Relaxed surfaces of VLi3O4 (P-43m)

Miller indices refer to the conventional cell with roughly a = 4.4 Å. A slab's termination, or an adsorbate's site, needn't be the most stable one. Unless it was free, the lattice is the bulk crystal's, which may come from another functional.

A (111) slab (15 Li, 20 O and 5 V atoms), relaxed in r2SCAN+rVV10 with the first 16 atoms held:
40
Lattice="6.1587 0 0 3.0793 5.3336 0 0 0 26.9042" pbc="T T F"
O 0 0 12.081
O 4.758 2.747 12.309
O 7.559 2.747 12.309
O 6.159 5.173 12.309
Li 1.54 0.889 12.88
Li 4.619 0.889 12.88
Li 3.079 3.556 12.88
V 6.159 3.556 12.88
O 6.159 3.556 14.596
O 1.679 0.969 14.823
O 4.48 0.969 14.823
O 3.079 3.395 14.823
V 3.079 1.778 15.395
Li 6.159 1.778 15.395
Li 4.619 4.445 15.395
Li 7.698 4.445 15.395
O 1.674 0.967 7.34
O 4.484 0.967 7.34
O 3.079 3.4 7.34
Li 6.159 1.559 7.829
Li 4.43 4.554 7.829
Li 7.888 4.554 7.829
V 3.079 1.778 7.858
O 3.079 1.778 9.596
O 6.159 1.612 9.777
O 4.475 4.528 9.777
O 7.842 4.528 9.777
V 0 0 10.37
Li 3.079 0.021 10.361
Li 1.558 2.656 10.361
Li 4.601 2.656 10.361
O 3.079 1.778 17.116
O 6.159 1.666 17.346
O 4.522 4.5 17.346
O 7.795 4.5 17.346
Li 4.646 2.683 17.761
Li 7.671 2.683 17.761
Li 6.159 5.302 17.761
V 0 0 17.916
O 0 0 19.524

A (110) slab (24 Li, 32 O and 8 V atoms), relaxed in r2SCAN+rVV10:
64
Lattice="6.1587 0 0 0 8.7097 0 0 0 26.8773" pbc="T T F"
Li 3.841 1.891 7.21
Li 2.318 6.246 7.21
O 3.237 3.552 7.336
O 2.922 7.906 7.336
O 4.445 0.998 8.732
O 1.714 5.352 8.732
V 3.148 4.35 8.811
V 3.011 8.705 8.811
O 1.642 0.994 8.893
O 4.517 5.349 8.893
Li 6.121 0.172 8.971
Li 0.038 4.526 8.971
O 3.092 3.326 10.2
O 3.067 7.681 10.2
Li 4.611 2.169 10.323
Li 1.548 6.523 10.323
Li 1.554 2.197 10.367
Li 4.605 6.552 10.367
O 6.157 3.369 10.501
O 0.002 7.724 10.501
O 1.395 0.987 11.917
O 4.757 0.983 11.881
V 0 4.349 11.913
Li 3.087 4.336 11.872
O 1.402 5.338 11.881
O 4.764 5.342 11.917
V 0 8.704 11.913
Li 3.071 8.691 11.872
O 0.005 3.357 13.311
O 6.153 7.712 13.311
Li 4.62 2.17 13.424
Li 1.539 6.525 13.424
Li 1.54 2.17 13.453
Li 4.618 6.525 13.453
O 3.085 3.357 13.566
O 3.074 7.712 13.566
O 1.678 0.983 14.996
O 4.474 0.987 14.961
Li 0.008 4.336 15.005
V 3.08 4.349 14.965
O 1.684 5.342 14.961
O 4.481 5.338 14.996
V 3.079 8.704 14.965
Li 6.151 8.691 15.005
O 3.078 3.369 16.376
O 3.081 7.724 16.376
Li 4.633 2.197 16.511
Li 1.526 6.552 16.511
Li 1.531 2.169 16.555
Li 4.627 6.523 16.555
O 0.012 3.326 16.678
O 6.146 7.681 16.678
Li 3.041 0.172 17.906
Li 3.117 4.526 17.906
O 4.721 0.994 17.984
O 1.437 5.349 17.984
O 1.366 0.998 18.146
V 0.068 4.35 18.066
O 4.793 5.352 18.146
V 6.09 8.705 18.066
O 0.158 3.552 19.542
O 6.001 7.906 19.542
Li 0.761 1.891 19.667
Li 5.397 6.246 19.667

A (100) slab (9 Li, 12 O and 3 V atoms), relaxed in r2SCAN+rVV10:
24
Lattice="4.3548 0 0 0 4.3548 0 0 0 27.6245" pbc="T T F"
Li 2.177 0 7.571
O 3.366 0.973 8.452
O 0.989 3.382 8.452
V 0 0 9.453
Li 2.177 2.177 9.457
O 0.99 0.995 10.444
O 3.365 3.36 10.444
Li 2.177 0 11.633
Li 0 2.177 11.633
O 3.365 0.99 12.821
O 0.99 3.365 12.821
V 0 0 13.812
Li 2.177 2.177 13.812
O 0.99 0.99 14.803
O 3.365 3.365 14.803
Li 2.177 0 15.991
Li 0 2.177 15.991
O 3.36 0.99 17.181
O 0.995 3.365 17.181
V 0 0 18.172
Li 2.177 2.177 18.167
O 0.973 0.989 19.173
O 3.382 3.366 19.173
Li 0 2.177 20.054
